Relaxed point defects in TbTaO4 (C2/c)

Each is one defect in a periodic cell, named by the atoms that it adds and removes. Nearby atoms may have rearranged, and its site needn't be the most stable one. Unless it was free, the lattice is the bulk crystal's, which may come from another functional.

One Tb vacancy (O40Ta10Tb9, charge -3), loosely relaxed in r2SCAN:
59
Lattice="7.2174 5.4971 3.8442 7.2174 -5.4971 3.8442 3.0912 5.4971 -7.6984" pbc="T T T"
O 4.118 5.097 -6.586
O 5.522 3.177 -5.159
O 5.97 5.872 -4.936
Tb 7.635 4.009 -4.778
Ta 4.135 4.399 -4.801
O 2.763 3.151 -4.509
O 10.876 7.807 -3.267
O 7.295 2.421 -3.177
O 11.272 5.162 -3.076
O 4.403 5.122 -3.009
Ta 6.072 1.118 -2.906
Ta 9.484 6.617 -2.895
O 7.697 5.162 -2.715
O 11.674 2.421 -2.61
O 4.589 2.249 -2.51
O 8.093 7.808 -2.525
O 6.148 0.36 -1.086
O 9.255 3.204 -1.082
O 9.699 5.853 -1.132
Tb 7.876 -1.393 -0.993
Tb 4.33 4.015 -0.969
Tb 11.335 4.01 -1.012
Ta 14.836 4.399 -0.99
O 2.513 0.36 -0.85
Ta 7.859 4.347 -0.941
O 13 5.872 -0.855
O 5.985 5.854 -0.788
O 9.594 0.228 -0.73
O 6.426 3.208 -0.55
O 13.449 3.177 -0.633
O 4.072 2.249 0.574
O 11.133 2.286 0.632
O 4.514 -0.386 0.824
O 14.851 5.096 0.795
O 8.054 5.162 0.807
Ta 9.689 1.139 0.933
Tb 9.732 6.927 0.939
Ta 2.588 1.119 0.969
Tb 6.148 1.43 0.969
Tb 13.213 1.444 0.971
O 7.827 -0.334 1.099
O 11.364 5.111 1.084
O 8.268 2.289 1.347
O 9.453 -2.289 2.458
O 12.955 3.207 2.545
O 5.9 3.151 2.572
O 9.893 0.357 2.696
Ta 8.019 -1.149 2.847
Tb 8.004 4.103 2.9
Ta 11.549 4.397 2.876
O 6.624 -2.293 2.988
O 6.18 0.354 3.039
O 10.142 3.206 3.205
O 14.828 2.288 4.404
Ta 13.406 1.14 4.819
Tb 9.883 1.444 4.781
O 11.476 -0.376 4.916
O 11.963 2.285 5.121
O 13.503 0.226 6.481

One Ta vacancy (O40Ta9Tb10, charge -5), loosely relaxed in r2SCAN:
59
Lattice="7.2174 5.4971 3.8442 7.2174 -5.4971 3.8442 3.0912 5.4971 -7.6984" pbc="T T T"
O 4.054 5.311 -6.622
Ta 3.994 4.094 -5.101
O 5.66 3.279 -4.957
O 6.138 6.001 -5.008
Tb 7.743 4.152 -4.774
O 2.562 3.086 -4.415
O 7.391 2.355 -3.223
O 11.547 5.125 -3.033
Ta 5.974 1.198 -2.903
Tb 9.482 1.452 -2.893
O 7.873 8.296 -2.95
O 7.416 5.125 -2.753
O 11.096 8.298 -2.835
O 11.573 2.355 -2.562
O 4.514 2.286 -2.484
O 9.186 3.154 -1.381
O 6.114 0.346 -1.116
Tb 7.777 -1.499 -1.016
O 9.502 0.238 -0.968
Tb 4.329 4.054 -0.965
Tb 11.225 4.15 -1.011
Ta 7.904 4.494 -1.034
O 9.499 5.659 -0.886
O 2.545 0.347 -0.815
O 13.308 3.277 -0.829
O 12.825 6.003 -0.779
Ta 14.975 4.089 -0.685
O 6.489 3.224 -0.612
O 11.113 2.219 0.493
O 11.399 -0.481 0.644
O 4.144 2.286 0.554
O 4.542 -0.378 0.801
O 14.912 5.31 0.834
Ta 9.787 0.928 0.869
Tb 6.299 1.426 0.949
Tb 13.28 1.501 0.875
O 7.803 5.116 0.899
O 8.073 -0.381 1.012
Ta 2.683 1.2 0.972
Tb 9.575 6.924 0.966
O 11.334 5.122 1.111
O 8.44 2.223 1.307
O 9.385 -2.271 2.526
O 6.099 3.084 2.484
O 12.9 3.18 2.518
O 9.987 0.382 2.734
O 6.376 0.162 2.8
Ta 7.969 -1.002 2.944
Tb 8.098 3.997 2.928
Ta 11.546 4.41 2.878
O 13.102 0.383 3.024
O 10.194 3.179 3.237
O 6.69 -2.345 3.294
O 14.652 2.223 4.45
Ta 13.305 0.929 4.889
Tb 9.812 1.501 4.88
O 11.693 -0.483 5.114
O 11.978 2.218 5.266
O 13.592 0.237 6.725

One Ta vacancy (O40Ta9Tb10, charge -4, atomic moments summing to 0.8 μB), loosely relaxed in r2SCAN:
59
Lattice="7.2174 5.4971 3.8442 7.2174 -5.4971 3.8442 3.0912 5.4971 -7.6984" pbc="T T T"
O 4.046 5.275 -6.623
O 5.633 3.276 -5.047
Ta 4.003 4.175 -5.01
O 6.112 5.978 -5.002
Tb 7.734 4.138 -4.78
O 2.586 3.105 -4.423
O 7.378 2.335 -3.241
O 4.225 5.03 -3.194
O 11.556 5.108 -3.037
Ta 5.974 1.17 -2.898
Tb 9.484 1.448 -2.893
O 7.92 8.266 -2.925
O 11.042 8.269 -2.859
O 7.408 5.107 -2.748
O 4.529 2.292 -2.506
O 11.589 2.338 -2.541
O 9.187 3.136 -1.377
O 6.122 0.338 -1.105
Tb 7.789 -1.468 -0.983
Tb 4.328 4.037 -0.967
Tb 11.232 4.139 -1.006
Ta 7.911 4.477 -1.033
O 9.528 0.258 -0.945
O 9.507 5.643 -0.885
O 2.539 0.339 -0.826
Ta 14.965 4.178 -0.784
O 12.852 5.979 -0.785
O 13.337 3.274 -0.733
O 6.482 3.227 -0.601
O 11.11 2.229 0.517
O 4.129 2.293 0.578
O 4.526 -0.371 0.796
O 14.92 5.27 0.835
Ta 9.755 0.977 0.896
Tb 13.252 1.459 0.89
O 7.798 5.13 0.891
O 8.078 -0.368 1.023
Ta 2.682 1.172 0.966
Tb 6.27 1.424 0.957
Tb 9.605 6.92 0.956
O 11.351 5.127 1.116
O 8.412 2.248 1.312
O 9.393 -2.271 2.515
O 6.072 3.103 2.494
O 12.92 3.179 2.505
O 10.005 0.389 2.727
O 6.367 0.145 2.797
Ta 7.964 -1.019 2.946
Tb 8.088 4.027 2.9
Ta 11.548 4.396 2.878
O 13.086 0.39 3.031
O 10.177 3.179 3.248
O 6.689 -2.361 3.291
O 14.679 2.25 4.446
Ta 13.338 0.978 4.861
Tb 9.831 1.466 4.867
O 11.649 -0.468 5.105
O 11.981 2.227 5.241
O 13.565 0.257 6.701

One Ta vacancy (O40Ta9Tb10, charge -6, atomic moments summing to 0.7 μB), loosely relaxed in r2SCAN:
59
Lattice="7.2174 5.4971 3.8442 7.2174 -5.4971 3.8442 3.0912 5.4971 -7.6984" pbc="T T T"
O 4.143 5.339 -6.632
Ta 3.915 4.087 -5.133
O 5.644 3.32 -5.02
O 6.221 6.061 -4.991
Tb 7.714 4.151 -4.773
O 2.531 3.045 -4.386
O 7.385 2.362 -3.243
O 11.549 5.115 -3.046
Ta 5.957 1.211 -2.923
Tb 9.482 1.434 -2.893
O 7.858 8.236 -2.921
O 11.11 8.239 -2.863
O 7.415 5.114 -2.74
O 4.497 2.297 -2.47
O 11.58 2.362 -2.541
O 9.191 3.145 -1.39
Tb 7.802 -1.502 -1.07
O 6.072 0.367 -1.117
O 9.498 0.236 -0.981
Tb 4.328 4.05 -0.966
Tb 11.253 4.15 -1.013
Ta 7.915 4.485 -1.027
O 9.5 5.647 -0.879
O 2.588 0.369 -0.814
O 13.323 3.319 -0.765
O 12.744 6.063 -0.795
Ta 15.053 4.085 -0.653
O 6.493 3.22 -0.62
O 11.108 2.217 0.485
O 4.16 2.298 0.541
O 11.389 -0.48 0.63
O 4.547 -0.377 0.811
O 14.823 5.338 0.845
Ta 9.79 0.92 0.867
Tb 6.304 1.413 0.937
Tb 13.271 1.509 0.887
O 7.797 5.103 0.908
O 8.079 -0.394 1.004
Ta 2.7 1.212 0.991
Tb 9.57 6.91 0.975
O 11.329 5.12 1.101
O 8.448 2.213 1.289
O 9.382 -2.276 2.532
O 6.129 3.043 2.456
O 12.898 3.194 2.527
O 9.998 0.382 2.73
O 6.374 0.149 2.791
Ta 7.96 -1.012 2.939
Ta 11.547 4.433 2.878
O 13.095 0.381 3.027
Tb 8.073 3.995 2.983
O 10.196 3.193 3.23
O 6.685 -2.352 3.304
O 14.643 2.212 4.467
Ta 13.3 0.92 4.89
Tb 9.82 1.509 4.87
O 11.705 -0.483 5.127
O 11.982 2.215 5.274
O 13.597 0.236 6.738

One interstitial O atom (O41Ta10Tb10, charge -2), loosely relaxed in r2SCAN:
61
Lattice="7.2174 5.4971 3.8442 7.2174 -5.4971 3.8442 3.0912 5.4971 -7.6984" pbc="T T T"
O 3.859 5.198 -6.555
O 5.501 3.198 -5.097
O 5.936 5.837 -5.018
Tb 7.611 4.104 -4.876
Ta 4.146 4.441 -4.788
O 2.794 3.201 -4.424
O 7.387 2.344 -3.28
O 10.814 7.787 -3.256
O 11.202 5.148 -3.063
Ta 6.046 1.137 -2.879
Ta 9.442 6.589 -2.922
Tb 9.504 1.492 -2.838
O 7.62 5.177 -2.767
O 11.631 2.374 -2.666
O 8.104 7.825 -2.56
O 4.589 2.228 -2.481
O 9.195 3.251 -1.386
O 6.44 0.491 -1.147
O 9.629 5.854 -1.104
Tb 7.954 -1.371 -0.962
Tb 11.343 4.079 -1.019
Ta 7.821 4.441 -0.976
Ta 14.839 4.42 -1.003
Tb 4.313 4.047 -0.95
O 2.315 0.458 -0.839
O 13.001 5.839 -0.809
O 6.089 5.855 -0.796
O 9.548 0.35 -0.732
O 13.475 3.218 -0.658
O 6.446 3.234 -0.606
O 11.148 2.2 0.059
O 4.106 2.296 0.588
O 4.577 -0.348 0.674
O 8.007 5.174 0.821
O 15.094 5.169 0.761
O 11.576 -0.343 0.871
Ta 2.678 1.128 0.895
Tb 6.24 1.433 0.913
Tb 13.118 1.546 1.015
Tb 9.709 6.908 0.967
O 7.797 -0.364 1.122
Ta 9.863 1.196 1.069
O 11.318 4.957 1.24
O 8.409 2.334 1.366
O 11.151 2.038 2.41
O 9.452 -2.352 2.497
O 5.915 3.231 2.472
O 13.196 3.285 2.562
Ta 8.055 -1.159 2.843
O 9.729 0.147 2.778
Ta 11.501 4.029 2.915
Tb 7.967 4.13 2.91
O 6.129 0.376 2.987
O 6.6 -2.307 3.213
O 9.862 3.507 3.726
O 14.854 2.333 4.495
Tb 9.887 1.485 4.681
Ta 13.427 1.185 4.789
O 11.565 -0.289 4.922
O 12.011 2.397 5.05
O 13.548 0.417 6.558

One interstitial Tb atom (O40Ta10Tb11, charge +3), loosely relaxed in r2SCAN:
61
Lattice="7.2174 5.4971 3.8442 7.2174 -5.4971 3.8442 3.0912 5.4971 -7.6984" pbc="T T T"
O 4.019 5.146 -6.571
O 5.526 3.139 -5.075
O 5.974 5.767 -5.006
Tb 7.662 3.997 -4.865
Ta 4.128 4.366 -4.788
O 2.724 3.179 -4.5
O 7.412 2.309 -3.262
Tb 6.182 6.887 -3.186
O 10.866 7.789 -3.213
O 11.28 5.114 -3.02
Ta 6.01 1.146 -2.906
Tb 9.482 1.432 -2.893
Ta 9.482 6.565 -2.894
O 7.687 5.115 -2.768
O 4.601 2.332 -2.562
O 8.099 7.789 -2.574
O 11.552 2.308 -2.526
O 9.218 3.122 -1.23
O 6.108 0.404 -1.106
O 9.634 5.8 -1.116
Tb 7.822 -1.467 -1.022
Tb 4.329 3.921 -0.967
Ta 7.857 4.372 -0.963
Ta 14.838 4.366 -1.001
O 9.463 0.274 -0.928
Tb 11.304 3.997 -0.923
O 2.549 0.403 -0.827
O 12.992 5.767 -0.784
O 6.12 5.924 -0.784
O 13.44 3.138 -0.716
O 6.44 3.215 -0.631
O 4.054 2.331 0.627
O 11.047 2.193 0.714
O 11.498 -0.331 0.828
Ta 9.48 1.062 0.807
O 14.946 5.147 0.782
O 7.998 5.161 0.848
O 4.543 -0.242 0.858
Tb 9.733 6.986 0.908
Ta 2.645 1.146 0.974
Tb 6.141 1.489 1.003
O 7.875 -0.337 1.062
O 11.333 5.256 1.05
O 8.249 2.349 1.27
O 12.853 3.342 2.43
O 9.435 -2.282 2.54
O 5.932 3.179 2.565
O 9.754 0.427 2.693
Ta 8.018 -1.124 2.873
Tb 11.545 1.674 2.876
Tb 8.052 4.029 2.931
Ta 11.545 4.712 2.876
O 6.24 0.303 3.026
O 6.658 -2.376 3.141
O 10.238 3.342 3.323
O 14.84 2.348 4.485
O 11.596 -0.331 4.926
Ta 13.609 1.06 4.948
O 12.042 2.193 5.04
Tb 9.694 1.39 5.093
O 13.627 0.273 6.683

One interstitial Tb atom (O40Ta10Tb11, charge +2, atomic moments summing to 0.9 μB), loosely relaxed in r2SCAN:
61
Lattice="7.2174 5.4971 3.8442 7.2174 -5.4971 3.8442 3.0912 5.4971 -7.6984" pbc="T T T"
O 4.014 5.145 -6.573
O 5.504 3.168 -5.067
O 5.954 5.777 -4.985
Tb 7.654 3.994 -4.86
Ta 4.118 4.405 -4.76
O 2.738 3.193 -4.474
O 7.402 2.303 -3.254
O 10.841 7.796 -3.242
O 11.247 5.112 -3.015
Ta 6.01 1.125 -2.906
Tb 9.482 1.44 -2.894
Ta 9.482 6.55 -2.894
O 7.718 5.113 -2.774
O 4.599 2.309 -2.557
O 11.563 2.302 -2.533
O 8.122 7.796 -2.547
O 9.219 3.132 -1.244
O 6.117 0.394 -1.108
O 9.64 5.808 -1.1
Tb 7.833 -1.46 -1.013
Tb 4.329 3.884 -0.967
Ta 7.856 4.39 -0.953
Ta 14.847 4.405 -1.028
O 9.506 0.281 -0.912
Tb 11.312 3.994 -0.929
O 2.541 0.394 -0.826
O 13.012 5.777 -0.802
O 6.199 5.9 -0.81
O 13.462 3.166 -0.722
O 6.448 3.21 -0.625
O 4.057 2.309 0.623
Tb 13.399 1.432 0.696
O 11.082 2.212 0.673
Ta 9.504 1.091 0.836
O 14.952 5.144 0.784
O 4.523 -0.267 0.854
O 11.492 -0.319 0.882
O 8.024 5.167 0.859
Tb 9.723 6.971 0.915
Ta 2.646 1.124 0.972
Tb 6.151 1.473 0.994
O 7.85 -0.33 1.05
O 11.352 5.231 1.055
O 8.245 2.361 1.289
O 9.427 -2.287 2.534
O 5.919 3.193 2.539
O 12.872 3.31 2.478
O 9.675 0.404 2.721
Ta 8.019 -1.108 2.862
Tb 11.547 1.574 2.876
Tb 8.041 4.038 2.923
Ta 11.546 4.646 2.877
O 6.233 0.311 3.011
O 6.656 -2.366 3.152
O 10.22 3.31 3.275
O 14.845 2.361 4.466
O 11.6 -0.318 4.872
Ta 13.585 1.09 4.918
Tb 9.689 1.432 5.062
O 12.007 2.212 5.08
O 13.586 0.281 6.666

One interstitial Ta atom (O40Ta11Tb10, charge +5), loosely relaxed in r2SCAN:
61
Lattice="7.2174 5.4971 3.8442 7.2174 -5.4971 3.8442 3.0912 5.4971 -7.6984" pbc="T T T"
O 3.998 5.359 -6.569
O 5.483 3.07 -4.996
O 5.921 5.74 -5.01
Tb 7.595 4.057 -4.906
Ta 4.081 4.317 -4.886
O 2.658 3.153 -4.55
O 7.363 2.349 -3.283
O 10.936 7.892 -3.213
O 11.347 5.192 -3.058
Ta 6.123 1.063 -2.962
Tb 6.211 6.759 -3.027
Tb 9.415 1.449 -2.931
Ta 9.556 6.652 -2.888
O 7.736 5.101 -2.786
O 11.364 2.596 -2.689
O 8.132 7.848 -2.725
O 4.454 1.779 -2.292
O 9.212 3.144 -1.26
O 6.251 0.41 -1.109
O 13.422 2.903 -1.087
O 9.684 5.846 -1.105
Tb 7.779 -1.461 -0.989
Tb 4.403 3.993 -0.969
Ta 14.833 4.251 -1.03
Ta 7.846 4.37 -0.976
O 9.456 0.299 -0.924
Tb 11.244 4.044 -0.891
O 6.03 5.758 -0.878
Ta 4.204 0.174 -0.779
O 12.919 5.664 -0.759
O 2.323 0.768 -0.717
O 6.479 3.153 -0.621
O 4.174 1.974 0.417
O 11.192 2.16 0.629
O 11.378 -0.494 0.759
O 4.935 -0.425 0.835
O 14.878 5.118 0.752
O 7.964 5.226 0.811
Ta 9.632 0.92 0.865
Tb 9.497 7.072 0.873
Tb 6.393 1.485 1.07
O 8.059 -0.293 1.227
Ta 2.473 1.428 1.216
O 8.535 2.355 1.36
O 11.311 4.624 1.43
O 13.116 2.963 2.35
O 9.483 -2.092 2.528
O 5.987 3.173 2.501
Ta 11.322 2.729 2.57
O 10.39 0.95 2.765
Tb 8.016 4.2 2.912
Ta 7.904 -1.226 2.991
O 6.504 -2.434 3.075
O 6.315 0.303 3.071
O 10.2 3.884 3.53
O 14.67 2.372 4.473
O 11.863 2.21 4.614
Ta 13.393 1.036 4.735
O 11.521 -0.467 4.944
Tb 9.788 1.345 5.017
O 13.424 0.311 6.545

One interstitial Ta atom (O40Ta11Tb10, charge +4, atomic moments summing to 0.8 μB), loosely relaxed in r2SCAN:
61
Lattice="7.2174 5.4971 3.8442 7.2174 -5.4971 3.8442 3.0912 5.4971 -7.6984" pbc="T T T"
O 3.973 5.33 -6.568
O 5.469 3.06 -4.989
Tb 7.594 4.046 -4.96
O 5.907 5.712 -5.002
Ta 4.081 4.318 -4.887
O 2.646 3.168 -4.556
O 7.359 2.324 -3.292
O 10.937 7.886 -3.219
O 11.363 5.2 -3.046
Tb 6.19 6.748 -3.023
Ta 6.113 1.051 -2.934
Tb 9.433 1.458 -2.947
Ta 9.557 6.653 -2.889
O 11.373 2.616 -2.789
O 7.721 5.088 -2.795
O 8.122 7.832 -2.715
O 4.449 1.799 -2.287
O 9.223 3.145 -1.284
O 6.267 0.416 -1.104
O 13.425 2.899 -1.072
O 9.686 5.833 -1.116
Tb 7.753 -1.447 -0.969
Tb 4.415 3.994 -0.97
Ta 14.83 4.244 -1.024
Ta 7.849 4.362 -0.992
O 9.448 0.322 -0.914
Tb 11.259 4.018 -0.908
O 6.031 5.749 -0.878
O 2.227 0.811 -0.808
Ta 4.149 0.211 -0.699
O 12.912 5.651 -0.742
O 6.488 3.141 -0.632
O 4.189 2.005 0.422
O 11.195 2.168 0.619
O 5.076 -0.456 0.837
O 11.372 -0.481 0.767
O 14.887 5.097 0.753
O 7.953 5.219 0.79
Ta 9.639 0.92 0.881
Tb 9.504 7.054 0.863
Tb 6.41 1.466 1.071
Ta 2.498 1.39 1.199
O 8.093 -0.291 1.266
O 8.546 2.369 1.356
O 11.231 4.609 1.464
O 13.106 2.948 2.352
O 9.507 -2.068 2.501
O 5.99 3.171 2.505
Ta 11.297 2.804 2.551
O 10.397 1 2.779
Tb 8.036 4.224 2.899
O 6.489 -2.44 3.046
Ta 7.918 -1.263 3.032
O 6.332 0.289 3.086
O 10.185 3.899 3.623
O 14.677 2.366 4.462
O 11.872 2.225 4.644
Ta 13.388 1.042 4.733
O 11.516 -0.466 4.946
Tb 9.799 1.352 5.024
O 13.423 0.311 6.537

O in place of one Tb atom (O41Ta10Tb9, charge +1), loosely relaxed in r2SCAN:
60
Lattice="7.2174 5.4971 3.8442 7.2174 -5.4971 3.8442 3.0912 5.4971 -7.6984" pbc="T T T"
O 4.153 5.089 -6.563
O 5.581 3.164 -5.022
O 5.954 5.896 -4.956
Tb 7.632 4.127 -4.848
Ta 4.163 4.405 -4.77
O 2.796 3.124 -4.485
O 10.864 7.796 -3.208
O 11.228 5.154 -3.071
O 7.423 2.385 -3.001
Ta 5.878 0.88 -2.876
Ta 9.48 6.576 -2.894
O 7.612 5.213 -2.76
O 11.641 2.428 -2.667
O 4.677 2.275 -2.539
O 8.115 7.806 -2.523
O 8.627 2.042 -2.386
O 9.041 3.115 -1.613
O 6.143 0.303 -1.065
Tb 11.38 3.979 -1.072
O 9.574 5.656 -1.11
Tb 7.882 -1.436 -0.987
Tb 4.308 4.03 -0.952
Ta 14.87 4.418 -1.014
O 2.577 0.322 -0.853
Ta 7.657 4.624 -0.9
O 12.962 5.812 -0.891
O 6.108 5.866 -0.756
O 9.604 0.189 -0.729
O 13.469 3.181 -0.681
O 6.475 3.226 -0.604
O 11.045 2.323 0.521
O 4.086 2.273 0.58
O 4.522 -0.374 0.832
O 14.802 5.137 0.788
O 11.601 -0.326 0.862
Tb 13.194 1.496 0.922
O 8.028 5.206 0.888
Ta 2.595 1.133 0.955
Ta 9.694 1.076 0.974
Tb 6.184 1.454 0.968
Tb 9.711 6.94 0.959
O 7.886 -0.307 1.121
O 11.483 5.138 1.091
O 8.322 2.336 1.221
O 9.461 -2.32 2.475
O 5.94 3.185 2.549
O 12.926 3.173 2.544
O 9.897 0.335 2.75
Ta 8.018 -1.171 2.857
Tb 8.015 4.103 2.944
Ta 11.524 4.35 2.94
O 6.59 -2.296 2.953
O 6.188 0.379 3.03
O 10.12 3.16 3.201
O 14.833 2.31 4.436
Tb 9.868 1.438 4.792
O 11.581 -0.309 4.912
Ta 13.387 1.212 4.936
O 11.933 2.349 5.119
O 13.485 0.294 6.585

O in place of one Tb atom (O41Ta10Tb9, charge -1), loosely relaxed in r2SCAN:
60
Lattice="7.2174 5.4971 3.8442 7.2174 -5.4971 3.8442 3.0912 5.4971 -7.6984" pbc="T T T"
O 4.17 5.051 -6.568
O 5.584 3.152 -5.023
O 5.964 5.895 -4.948
Tb 7.635 4.095 -4.819
Ta 4.164 4.389 -4.77
O 2.809 3.103 -4.503
O 10.873 7.784 -3.245
O 7.407 2.388 -3.114
O 11.241 5.144 -3.077
O 4.416 5.148 -2.976
Ta 5.94 0.97 -2.878
Ta 9.475 6.598 -2.897
O 7.581 5.248 -2.754
O 11.651 2.415 -2.65
O 4.643 2.269 -2.505
O 8.111 7.825 -2.53
O 8.559 2.016 -2.263
O 9.039 3.238 -1.613
O 6.139 0.334 -1.074
Tb 11.343 3.971 -1.066
O 9.598 5.71 -1.128
Tb 7.906 -1.419 -0.987
Ta 14.856 4.398 -0.994
O 2.563 0.334 -0.856
Tb 4.305 4.027 -0.936
Ta 7.681 4.591 -0.913
O 12.95 5.842 -0.865
O 9.627 0.176 -0.706
O 13.444 3.19 -0.662
O 6.072 5.876 -0.732
O 6.46 3.24 -0.588
O 11.051 2.318 0.533
O 4.087 2.255 0.578
O 4.528 -0.387 0.829
O 14.812 5.119 0.793
Tb 13.188 1.502 0.942
O 8.08 5.173 0.861
Tb 9.731 6.934 0.948
Ta 2.594 1.124 0.959
Ta 9.696 1.084 0.965
Tb 6.177 1.451 0.97
O 7.854 -0.326 1.12
O 11.465 5.145 1.084
O 8.302 2.304 1.257
O 9.465 -2.31 2.461
O 12.944 3.197 2.547
O 5.925 3.168 2.559
O 9.903 0.339 2.742
O 6.602 -2.319 2.906
Ta 8.021 -1.18 2.85
Tb 8.016 4.091 2.928
Ta 11.534 4.372 2.912
O 6.174 0.363 3.041
O 10.133 3.178 3.197
O 14.856 2.295 4.407
Tb 9.87 1.447 4.797
O 11.525 -0.329 4.937
Ta 13.399 1.228 4.925
O 11.927 2.336 5.116
O 13.511 0.266 6.54

O in place of one Tb atom (O41Ta10Tb9, charge -3), loosely relaxed in r2SCAN:
60
Lattice="7.2174 5.4971 3.8442 7.2174 -5.4971 3.8442 3.0912 5.4971 -7.6984" pbc="T T T"
O 4.113 5.127 -6.575
O 5.548 3.201 -5.236
O 6.02 5.914 -4.974
Tb 7.658 4.083 -4.877
Ta 4.171 4.395 -4.789
O 2.79 3.154 -4.489
O 7.406 2.146 -3.728
O 10.876 7.807 -3.241
O 11.314 5.174 -3.121
O 4.62 5.028 -3.034
Ta 6.015 1.006 -2.859
Ta 9.521 6.583 -2.874
O 7.775 5.016 -2.692
O 11.632 2.428 -2.617
O 4.658 2.263 -2.541
O 8.121 7.738 -2.462
O 7.486 2.253 -2.253
O 9.751 5.784 -1.119
Tb 7.897 -1.393 -0.967
O 6.093 0.299 -1.023
Tb 11.386 4.002 -1.025
Tb 4.342 4.059 -0.986
Ta 14.817 4.437 -1.001
O 2.522 0.365 -0.88
Ta 7.872 4.261 -0.891
O 12.991 5.83 -0.894
O 6.041 5.855 -0.808
O 9.324 3.138 -0.717
O 13.469 3.17 -0.652
O 9.651 0.239 -0.648
O 6.377 3.287 -0.346
O 4.034 2.265 0.542
O 11.239 2.296 0.695
O 4.485 -0.388 0.811
O 14.821 5.039 0.826
O 8.057 5.194 0.813
Ta 2.56 1.135 0.944
Ta 9.653 1.329 0.895
Tb 9.736 6.926 0.927
Tb 13.262 1.411 0.965
Tb 6.098 1.451 1.009
O 7.776 -0.294 1.078
O 11.487 5.147 1.085
O 8.165 2.316 1.466
O 9.478 -2.262 2.421
O 9.931 0.413 2.581
O 5.864 3.173 2.614
O 12.989 3.185 2.567
Ta 8.046 -1.115 2.796
Tb 7.97 4.131 2.924
Ta 11.582 4.366 2.881
O 6.648 -2.246 2.961
O 6.156 0.381 3.05
O 10.127 3.214 3.166
O 14.86 2.303 4.416
Ta 13.429 1.143 4.794
Tb 9.904 1.455 4.75
O 11.485 -0.344 4.88
O 11.993 2.315 5.054
O 13.485 0.248 6.472

O in place of one Tb atom (O41Ta10Tb9, charge -5), loosely relaxed in r2SCAN:
60
Lattice="7.2174 5.4971 3.8442 7.2174 -5.4971 3.8442 3.0912 5.4971 -7.6984" pbc="T T T"
O 4.172 5.042 -6.584
O 5.625 3.136 -5.244
O 6.069 5.908 -4.967
Tb 7.683 4.091 -4.872
Ta 4.227 4.319 -4.78
O 2.837 3.105 -4.473
O 10.879 7.846 -3.315
O 11.409 5.168 -3.202
O 4.806 4.839 -3.052
O 7.347 2.847 -3
Ta 9.535 6.621 -2.879
Ta 6.371 1.243 -2.667
O 4.696 2.098 -2.468
O 11.679 2.374 -2.525
O 7.88 5.185 -2.53
O 8.15 7.803 -2.484
O 10.138 5.969 -1.207
O 5.909 0.128 -1.135
Ta 7.808 3.823 -1.09
Tb 11.499 4.084 -1.054
Tb 7.935 -1.38 -1.02
Tb 4.174 4.115 -1.017
Ta 14.837 4.505 -0.964
O 2.339 0.385 -0.932
O 7.658 1.7 -0.937
O 9.54 3.178 -0.751
O 9.782 0.095 -0.72
O 13.213 6.023 -0.633
O 13.498 3.269 -0.486
O 6.117 3.47 -0.35
O 7.969 5.163 0.435
O 3.974 2.225 0.465
Ta 9.483 1.418 0.603
O 4.375 -0.411 0.749
O 11.217 2.107 0.672
Tb 6.088 1.488 0.835
O 7.705 -0.261 0.946
Ta 2.559 1.06 0.914
O 15.058 5.206 0.854
Tb 9.786 6.827 0.853
Tb 13.26 1.371 0.976
O 11.119 4.893 1.061
O 8.098 2.464 1.424
O 9.391 -2.255 2.33
O 9.766 0.451 2.36
O 13.003 3.127 2.53
O 5.811 3.188 2.578
Ta 8.034 -1.024 2.694
Ta 11.557 4.276 2.79
Tb 7.965 4.135 2.855
O 6.663 -2.204 2.959
O 6.191 0.403 3.009
O 12.807 0.522 3.029
O 10.095 3.167 3.219
O 14.898 2.311 4.323
Ta 13.479 1.16 4.653
Tb 9.908 1.488 4.722
O 11.197 -0.458 4.953
O 12.031 2.283 5.127
O 13.498 0.229 6.33

O in place of one Tb atom (O41Ta10Tb9, charge -2, atomic moments summing to 0.9 μB), loosely relaxed in r2SCAN:
60
Lattice="7.2174 5.4971 3.8442 7.2174 -5.4971 3.8442 3.0912 5.4971 -7.6984" pbc="T T T"
O 4.145 5.125 -6.569
O 5.579 3.198 -5.164
O 6.017 5.926 -4.966
Tb 7.666 4.143 -4.892
Ta 4.181 4.405 -4.775
O 2.803 3.159 -4.479
O 7.368 2.139 -3.72
O 10.874 7.82 -3.222
O 11.276 5.178 -3.12
O 4.58 5.06 -3.014
Ta 5.906 0.861 -2.876
Ta 9.515 6.59 -2.882
O 11.633 2.425 -2.658
O 7.76 5.039 -2.697
O 4.704 2.245 -2.542
O 8.12 7.762 -2.479
O 7.526 2.209 -2.376
Tb 11.361 3.962 -1.062
O 9.716 5.8 -1.104
Tb 7.907 -1.405 -0.965
O 6.096 0.257 -1.032
Tb 4.365 4.062 -0.978
Ta 14.816 4.407 -1.029
O 2.557 0.354 -0.871
Ta 7.912 4.372 -0.863
O 12.934 5.783 -0.909
O 9.289 3.161 -0.822
O 6.059 5.87 -0.767
O 9.648 0.238 -0.671
O 13.462 3.157 -0.653
O 6.447 3.258 -0.484
O 4.066 2.276 0.549
O 11.202 2.303 0.692
O 4.499 -0.379 0.817
O 14.796 5.069 0.801
Ta 2.586 1.145 0.944
Ta 9.661 1.274 0.923
O 8.07 5.229 0.868
Tb 9.736 6.955 0.947
Tb 13.248 1.423 0.978
Tb 6.132 1.465 0.984
O 7.798 -0.298 1.088
O 11.493 5.118 1.092
O 8.201 2.328 1.435
O 9.494 -2.268 2.438
O 9.924 0.393 2.62
O 5.891 3.18 2.586
O 12.98 3.168 2.58
Ta 8.045 -1.134 2.806
Tb 7.981 4.136 2.941
Ta 11.568 4.334 2.92
O 6.629 -2.253 2.986
O 6.157 0.404 3.035
O 10.117 3.197 3.196
O 14.867 2.328 4.438
Ta 13.424 1.185 4.826
Tb 9.887 1.45 4.765
O 11.475 -0.35 4.886
O 11.971 2.333 5.071
O 13.456 0.264 6.494
